Relaxed structures from a DFT study of these cases:
- solid Mo(C11H14)(CO)3 (C11H14 has SMILES CC1Cc2ccccc2C1C); molecular crystal, 4 formula units per primitive cell, hypothetical packing copied from the Cr analogue
- gaseous Mo(C11H14)(CO)3 (C11H14 has SMILES CC1Cc2ccccc2C1C); 4 formula units per primitive cell, hypothetical packing copied from the Cr analogue

They can include metastable forms, forms that only their symmetry keeps from distorting, and reference structures, such as a clean host or a free molecule. Many lattices were held, and may come from another functional.

The crystal (Mo(C11H14)(CO)3), relaxed in rev-vdW-DF2 with the lattice free:
{"group": "P2_12_12_1", "cell": {"a": 7.39, "b": 9.883, "c": 18.171}, "sites": [["C", "4a", 0.0029, 0.0197, 0.0103], ["C", "4a", 0.0103, 0.9946, 0.3981], ["C", "4a", 0.0225, 0.2512, 0.2819], ["C", "4a", 0.0434, 0.3578, 0.0927], ["C", "4a", 0.0927, 0.7364, 0.1482], ["C", "4a", 0.1043, 0.3386, 0.6857], ["C", "4a", 0.1174, 0.5879, 0.1308], ["C", "4a", 0.155, 0.5921, 0.6425], ["C", "4a", 0.1829, 0.0859, 0.7023], ["C", "4a", 0.184, 0.3952, 0.9334], ["C", "4a", 0.2071, 0.4553, 0.653], ["C", "4a", 0.2083, 0.2137, 0.6566], ["C", "4a", 0.2185, 0.3133, 0.1144], ["C", "4a", 0.2194, 0.6563, 0.9704], ["H", "4a", 0.0189, 0.6261, 0.6566], ["H", "4a", 0.0249, 0.7898, 0.1027], ["H", "4a", 0.0396, 0.0548, 0.7022], ["H", "4a", 0.0398, 0.8374, 0.8295], ["H", "4a", 0.0427, 0.7023, 0.2658], ["H", "4a", 0.0441, 0.3587, 0.2684], ["H", "4a", 0.051, 0.7856, 0.4317], ["H", "4a", 0.1126, 0.3444, 0.7464], ["H", "4a", 0.144, 0.0283, 0.4158], ["H", "4a", 0.1563, 0.2041, 0.2897], ["H", "4a", 0.1582, 0.1936, 0.6003], ["H", "4a", 0.2252, 0.1011, 0.76], ["H", "4a", 0.2377, 0.9988, 0.1796], ["H", "4a", 0.242, 0.7919, 0.6064], ["Mo", "4a", 0.2477, 0.513, 0.5241], ["O", "4a", 0.1413, 0.3381, 0.879], ["O", "4a", 0.1552, 0.0277, 0.0289], ["O", "4a", 0.1943, 0.7594, 0.9396]]}

A free molecule (14 C, 14 H, 1 Mo and 3 O atoms), relaxed in rev-vdW-DF2:
32
pbc="F F F"
H -0.653 2.038 3.43
H -2.208 1.805 2.603
H -1.146 3.16 2.145
H -2.934 2.293 0.306
H -2.895 1.266 -1.145
H -3.029 0.519 0.462
H 0.324 -0.546 2.528
H -1.424 -0.597 2.209
H 0.6 1.533 1.357
H -0.6 2.129 -0.572
H 0.571 -3.7 -1.456
H 0.017 -2.088 -3.294
H 0.464 -2.965 0.94
H -0.715 0.251 -2.761
O 3.75 -1.065 1.346
O 2.564 2.188 -1.29
O 3.889 -1.67 -3.005
C 2.992 -0.96 0.459
C 2.263 1.06 -1.185
C 3.07 -1.335 -2.239
C -1.158 2.103 2.455
C -2.559 1.343 -0.1
C -0.448 -0.287 1.787
C -0.457 1.22 1.431
C -1.026 1.273 -0.021
C 0.246 -2.689 -1.208
C -0.069 -1.768 -2.255
C 0.189 -2.272 0.142
C -0.481 -0.449 -1.957
C -0.241 -0.95 0.452
C -0.551 -0.043 -0.593
Mo 1.655 -0.797 -0.974

A free molecule (14 C, 14 H, 1 Mo and 3 O atoms), relaxed in rev-vdW-DF2:
32
pbc="F F F"
H -0.915 3.452 1.892
H 0.839 3.409 1.61
H 0.142 2.603 3.038
H 2.51 1.804 0.378
H 2.542 1.725 2.159
H 3.144 0.358 1.192
H -1.449 2.056 -0.594
H 0.249 2.564 -0.726
H -1.098 1.012 1.54
H 0.865 -0.129 2.142
H 0.071 -1.735 -3.6
H 1.444 -3.05 -1.971
H -0.837 0.521 -2.987
H 1.827 -2.164 0.348
O -3.649 -0.105 0.179
O -1.379 -3.412 1.872
O -2.859 -3.733 -2.226
C -2.708 -0.72 -0.154
C -1.284 -2.761 0.902
C -2.204 -2.959 -1.643
C -0.018 2.818 1.97
C 2.37 1.138 1.244
C -0.417 1.764 -0.348
C -0.2 1.537 1.168
C 0.969 0.506 1.246
C 0.271 -1.322 -2.611
C 1.056 -2.073 -1.688
C -0.244 -0.047 -2.269
C 1.265 -1.572 -0.377
C -0.007 0.45 -0.958
C 0.768 -0.289 -0.024
Mo -1.067 -1.648 -0.706

A free molecule (14 C, 14 H, 1 Mo and 3 O atoms), relaxed in rev-vdW-DF2:
32
pbc="F F F"
H -3.653 1.599 -0.615
H -2.62 2.001 -2.004
H -2.567 3.002 -0.531
H -0.395 3.036 -2.148
H 1.218 2.287 -2.156
H -0.179 1.382 -2.779
H -2.379 -0.992 -0.297
H -1.849 -0.435 -1.9
H -1.683 1.043 0.774
H 0.216 2.277 0.154
H 2.083 -3.421 -0.283
H 3.624 -1.463 -0.005
H -0.374 -3.062 -0.627
H 2.726 0.877 -0.078
O -1.765 -2.032 2.886
O 0.878 1.384 3.365
O 2.523 -2.702 3.68
C -0.751 -1.703 2.401
C 0.893 0.422 2.697
C 1.908 -2.111 2.878
C -2.657 1.969 -0.904
C 0.146 2.09 -2
C -1.618 -0.391 -0.818
C -1.569 1.076 -0.325
C -0.099 1.527 -0.591
C 1.682 -2.409 -0.336
C 2.562 -1.292 -0.178
C 0.297 -2.207 -0.529
C 2.056 0.027 -0.217
C -0.212 -0.876 -0.583
C 0.659 0.23 -0.425
Mo 0.898 -1.133 1.494
